Relaxed structures: Fm-3m K2O(111) on P21/c La2SiO5(100)

6 cells of K2O(111) on 2 of La2SiO5(100), with [1-21] along [010]; the film is strained by +4.4% and −3.3% in the plane and −0.2% along its normal. The learned potential PET-MAD placed the film on the substrate, for up to three pairs of terminations. DFT then relaxed up to 6 Å on each side of the interface, with the rest of the substrate held and the rest of the film rigid, and the same atoms of each slab alone.

The interface (60 K, 48 La, 150 O and 24 Si atoms), relaxed in r2SCAN+rVV10:
282
Lattice="0 7.5015 0 -14.0234 0 0 0 0 57.6" pbc="T T F"
O -10.835 2.057 7.146
O -3.823 2.057 7.146
O -8.642 4.184 7.106
O -1.63 4.184 7.106
La -10.946 4.416 7.125
La -3.935 4.416 7.125
La -7.441 6.833 7.123
La -0.429 6.833 7.123
O -12.148 7.061 7.104
O -5.136 7.061 7.104
O -7.329 1.685 7.156
O -0.318 1.685 7.156
Si -11.028 0.573 7.736
Si -4.016 0.573 7.736
Si -7.521 3.172 7.74
Si -0.51 3.172 7.74
O -13.211 4.177 7.773
O -6.2 4.177 7.773
O -9.707 7.069 7.773
O -2.695 7.069 7.773
O -11.273 0.82 9.379
O -4.261 0.82 9.379
O -7.767 2.931 9.384
O -0.756 2.931 9.384
O -10.892 4.634 9.376
O -3.881 4.634 9.376
O -7.386 6.611 9.375
O -0.374 6.611 9.375
La -13.231 4.695 10.259
La -6.219 4.695 10.259
La -9.725 6.557 10.258
La -2.714 6.557 10.258
La -13.505 1.007 10.502
La -6.493 1.007 10.502
La -9.999 2.742 10.506
La -2.987 2.742 10.506
O -8.762 0.927 11.387
O -1.751 0.927 11.387
O -12.268 2.817 11.389
O -5.256 2.817 11.389
O -8.498 4.762 11.457
O -1.486 4.762 11.457
O -12.003 6.491 11.456
O -4.991 6.491 11.456
O -13.409 0.531 12.969
O -6.398 0.531 12.969
O -9.903 3.22 12.969
O -2.892 3.22 12.969
Si -8.691 4.335 13.02
Si -1.679 4.335 13.02
Si -12.196 6.917 13.02
Si -5.185 6.917 13.02
O -10.931 0.281 13.598
O -3.919 0.281 13.598
O -7.425 3.47 13.598
O -0.413 3.47 13.598
La -8.595 1.155 13.815
La -1.583 1.155 13.815
La -12.101 2.596 13.815
La -5.089 2.596 13.815
O -12.435 5.646 13.975
O -8.929 5.607 13.975
O -5.423 5.646 13.975
O -1.917 5.607 13.975
O -13.738 1.856 15.606
O -10.232 1.895 15.606
O -6.726 1.856 15.606
O -3.22 1.895 15.606
La -7.06 4.905 15.765
La -0.048 4.905 15.765
La -10.566 6.347 15.765
La -3.554 6.347 15.765
O -11.736 4.032 15.983
O -4.724 4.032 15.983
O -8.23 7.221 15.983
O -1.218 7.221 15.983
Si -13.976 0.585 16.561
Si -6.964 0.585 16.561
Si -10.47 3.166 16.561
Si -3.459 3.166 16.561
O -9.257 4.281 16.612
O -2.246 4.281 16.612
O -12.763 6.971 16.612
O -5.751 6.971 16.612
O -7.161 0.994 18.137
O -0.149 0.994 18.137
O -10.667 2.757 18.137
O -3.655 2.757 18.137
O -13.908 4.699 18.193
O -6.896 4.699 18.193
O -10.402 6.553 18.193
O -3.39 6.553 18.193
La -9.161 4.686 19.086
La -2.149 4.686 19.086
La -12.667 6.566 19.086
La -5.655 6.566 19.086
La -9.456 0.935 19.288
La -2.444 0.935 19.288
La -12.962 2.816 19.288
La -5.95 2.816 19.288
O -11.721 0.948 20.181
O -4.709 0.948 20.181
O -8.215 2.802 20.181
O -1.203 2.802 20.181
O -11.456 4.744 20.237
O -4.444 4.744 20.237
O -7.95 6.508 20.237
O -0.938 6.508 20.237
O -9.36 0.531 21.763
O -2.348 0.531 21.763
O -12.865 3.22 21.763
O -5.854 3.22 21.763
Si -11.652 4.335 21.814
Si -4.641 4.335 21.814
Si -8.147 6.917 21.814
Si -1.135 6.917 21.814
O -13.893 0.281 22.392
O -6.881 0.281 22.392
O -10.387 3.47 22.392
O -3.375 3.47 22.392
La -11.557 1.155 22.609
La -4.545 1.155 22.609
La -8.051 2.596 22.609
La -1.04 2.596 22.609
O -11.891 5.607 22.769
O -8.385 5.646 22.769
O -4.879 5.607 22.769
O -1.373 5.646 22.769
O -13.194 1.895 24.399
O -9.688 1.856 24.399
O -6.182 1.895 24.399
O -2.676 1.856 24.399
La -10.022 4.905 24.559
La -3.01 4.905 24.559
La -13.528 6.347 24.559
La -6.516 6.347 24.559
O -7.686 4.032 24.777
O -0.674 4.032 24.777
O -11.192 7.221 24.777
O -4.18 7.221 24.777
Si -9.926 0.585 25.355
Si -2.915 0.585 25.355
Si -13.432 3.166 25.355
Si -6.421 3.166 25.355
O -12.219 4.281 25.406
O -5.208 4.281 25.406
O -8.713 6.971 25.406
O -1.702 6.971 25.406
O -10.116 1.006 26.93
O -3.127 0.969 26.932
O -13.607 2.747 26.923
O -6.631 2.753 26.929
O -9.855 4.722 26.992
O -2.851 4.693 26.987
O -13.348 6.576 26.999
O -6.361 6.581 27.005
La -8.613 6.549 27.847
La -12.131 4.743 27.856
La -5.114 4.71 27.885
La -1.6 6.506 27.887
La -5.357 0.951 28.134
La -1.909 2.778 28.08
La -8.955 2.867 28.12
La -12.41 0.966 28.159
O -0.66 0.895 28.903
O -4.205 2.83 28.927
O -7.743 0.974 28.978
O -11.219 2.885 28.977
O -0.311 4.565 28.972
O -7.417 4.676 29.066
O -3.89 6.567 29.093
O -10.81 6.658 29.15
O -1.887 3.262 30.522
Si -0.644 4.331 30.571
O -5.467 0.403 30.651
O -12.34 0.552 30.735
O -8.905 3.355 30.742
Si -7.582 4.37 30.686
Si -4.121 6.924 30.702
Si -11.046 7.01 30.748
O -3.025 0.524 31.228
La -7.643 0.997 31.166
O -6.438 3.321 31.244
O -0.905 5.795 31.18
La -0.67 0.715 31.326
O -9.918 0.496 31.44
O -13.569 3.46 31.413
La -11.242 3.031 31.455
La -4.015 3.014 31.461
O -7.697 5.764 31.493
O -11.276 5.648 31.58
O -4.225 5.579 31.575
K -13.301 5.479 33.101
K -9.371 5.074 33.338
K -6.001 4.865 33.401
O -0.32 0.36 33.554
K -3.182 0.108 33.727
K -11.605 0.528 33.702
O -3.454 2.889 33.687
O -11.449 3.205 33.754
K -0.668 2.784 33.983
K -7.496 0.486 34.422
O -7.425 3.008 35.168
O -5.31 6.771 35.182
O -9.726 6.899 35.24
K -3.499 5.005 35.327
K -5.114 1.915 35.581
K -9.761 2.09 35.64
K -11.493 5.197 35.745
K -7.501 5.437 36.079
K -0.483 6.811 37.388
K -12.299 2.797 37.645
K -2.639 2.847 37.671
K -7.405 2.875 37.736
K -5.037 6.751 37.693
K -9.797 6.829 37.761
O -12.19 5.367 38.387
O -2.69 5.365 38.399
O -0.442 1.641 38.63
O -4.984 1.735 38.588
O -9.908 1.764 38.591
O -7.449 5.431 38.697
K -12.117 0.42 39.465
K -7.442 0.42 39.465
K -2.768 0.42 39.465
K -9.78 4.171 39.465
K -5.105 4.171 39.465
K -0.431 4.171 39.465
K -9.779 1.639 41.287
K -5.105 1.639 41.287
K -0.43 1.639 41.287
K -12.117 5.39 41.287
K -7.442 5.39 41.287
K -2.768 5.39 41.287
O -12.116 0.405 42.2
O -7.442 0.405 42.2
O -2.767 0.405 42.2
O -9.779 4.156 42.2
O -5.104 4.156 42.2
O -0.43 4.156 42.2
K -12.117 2.921 43.113
K -7.442 2.921 43.113
K -2.768 2.921 43.113
K -9.78 6.672 43.113
K -5.105 6.672 43.113
K -0.431 6.672 43.113
K -12.117 0.389 44.934
K -7.442 0.389 44.934
K -2.768 0.389 44.934
K -9.779 4.14 44.934
K -5.105 4.14 44.934
K -0.43 4.14 44.934
O -12.113 2.881 45.826
O -7.439 2.881 45.826
O -2.764 2.881 45.826
O -9.776 6.632 45.826
O -5.101 6.632 45.826
O -0.427 6.632 45.826
K -9.782 1.622 46.735
K -5.108 1.622 46.735
K -0.433 1.622 46.735
K -12.119 5.373 46.735
K -7.445 5.373 46.735
K -2.771 5.373 46.735
K -12.117 2.775 48.551
K -7.443 2.775 48.551
K -2.768 2.775 48.551
K -9.78 6.526 48.551
K -5.105 6.526 48.551
K -0.431 6.526 48.551
O -9.787 1.551 49.452
O -5.112 1.551 49.452
O -0.438 1.551 49.452
O -12.124 5.301 49.452
O -7.45 5.301 49.452
O -2.775 5.301 49.452
K -12.118 0.246 50.505
K -7.443 0.246 50.505
K -2.769 0.246 50.505
K -9.78 3.997 50.505
K -5.106 3.997 50.505
K -0.431 3.997 50.505

The strained slab of Fm-3m K2O(111) alone (60 K and 30 O atoms), relaxed in r2SCAN+rVV10:
90
Lattice="0 7.5015 0 -14.0234 0 0 0 0 30.24" pbc="T T F"
K -12.133 0.554 6.862
K -7.458 0.554 6.863
K -2.783 0.554 6.862
K -9.792 4.305 6.863
K -5.119 4.305 6.862
K -0.443 4.304 6.863
O -12.132 3.007 7.854
O -7.457 3.006 7.855
O -2.782 3.006 7.855
O -9.793 6.757 7.855
O -5.119 6.757 7.854
O -0.444 6.757 7.855
K -9.795 1.768 8.753
K -5.12 1.768 8.752
K -0.447 1.768 8.753
K -12.13 5.52 8.752
K -7.455 5.519 8.753
K -2.781 5.519 8.752
K -12.131 2.918 10.567
K -7.457 2.918 10.568
K -2.783 2.918 10.568
K -9.794 6.669 10.569
K -5.119 6.669 10.568
K -0.444 6.669 10.568
O -9.794 1.669 11.476
O -5.12 1.668 11.476
O -0.445 1.667 11.477
O -12.131 5.419 11.476
O -7.456 5.419 11.477
O -2.781 5.418 11.477
K -12.131 0.412 12.385
K -7.457 0.412 12.385
K -2.782 0.412 12.385
K -9.794 4.163 12.385
K -5.12 4.163 12.385
K -0.445 4.163 12.385
K -9.794 1.63 14.207
K -5.119 1.63 14.207
K -0.445 1.63 14.207
K -12.131 5.381 14.207
K -7.456 5.381 14.207
K -2.782 5.381 14.207
O -12.13 0.397 15.12
O -7.456 0.397 15.12
O -2.782 0.397 15.12
O -9.793 4.147 15.12
O -5.119 4.147 15.12
O -0.444 4.147 15.12
K -12.131 2.913 16.033
K -7.457 2.913 16.033
K -2.782 2.913 16.033
K -9.794 6.663 16.033
K -5.12 6.663 16.033
K -0.445 6.663 16.033
K -12.131 0.38 17.854
K -7.456 0.38 17.854
K -2.782 0.38 17.854
K -9.794 4.131 17.854
K -5.119 4.131 17.854
K -0.445 4.131 17.854
O -12.127 2.873 18.746
O -7.453 2.873 18.746
O -2.779 2.873 18.746
O -9.79 6.623 18.746
O -5.116 6.623 18.746
O -0.441 6.623 18.746
K -9.797 1.614 19.655
K -5.122 1.614 19.655
K -0.448 1.614 19.655
K -12.134 5.364 19.655
K -7.459 5.364 19.655
K -2.785 5.364 19.655
K -12.131 2.767 21.471
K -7.457 2.767 21.471
K -2.783 2.767 21.471
K -9.794 6.517 21.471
K -5.12 6.517 21.471
K -0.445 6.517 21.471
O -9.801 1.542 22.372
O -5.127 1.542 22.372
O -0.452 1.542 22.372
O -12.139 5.293 22.372
O -7.464 5.293 22.372
O -2.79 5.293 22.372
K -12.132 0.238 23.425
K -7.457 0.238 23.425
K -2.783 0.238 23.425
K -9.795 3.989 23.425
K -5.12 3.989 23.425
K -0.446 3.989 23.425
